Relaxed surfaces of ZrSb3 (Pmc21)

Miller indices refer to the conventional cell with roughly a = 4.0 Å, b = 19.9 Å, c = 7.4 Å. A slab's termination, or an adsorbate's site, needn't be the most stable one. Unless it was free, the lattice is the bulk crystal's, which may come from another functional.

A (010) slab (18 Sb and 6 Zr atoms), relaxed in r2SCAN+D4:
24
Lattice="4.0369 0 0 0 7.6103 0 0 0 32.9739" pbc="T T F"
Sb 2.018 4.655 7.503
Sb 0 2.666 8.041
Sb 0 6.535 8.78
Sb 2.018 0.79 9.72
Sb 0 3.287 10.856
Zr 2.018 5.575 10.857
Zr 2.018 1.714 12.522
Sb 0 7.025 12.678
Sb 2.018 4.747 13.676
Sb 0 2.764 14.513
Sb 2.018 0.453 15.471
Zr 0 5.736 15.654
Zr 0 1.931 17.32
Sb 2.018 4.258 17.503
Sb 0 6.569 18.461
Sb 2.018 0.941 19.298
Sb 0 3.22 20.296
Zr 2.018 5.519 20.452
Zr 2.018 1.77 22.116
Sb 0 7.092 22.118
Sb 2.018 4.595 23.254
Sb 0 2.73 24.194
Sb 0 6.471 24.933
Sb 2.018 0.85 25.471
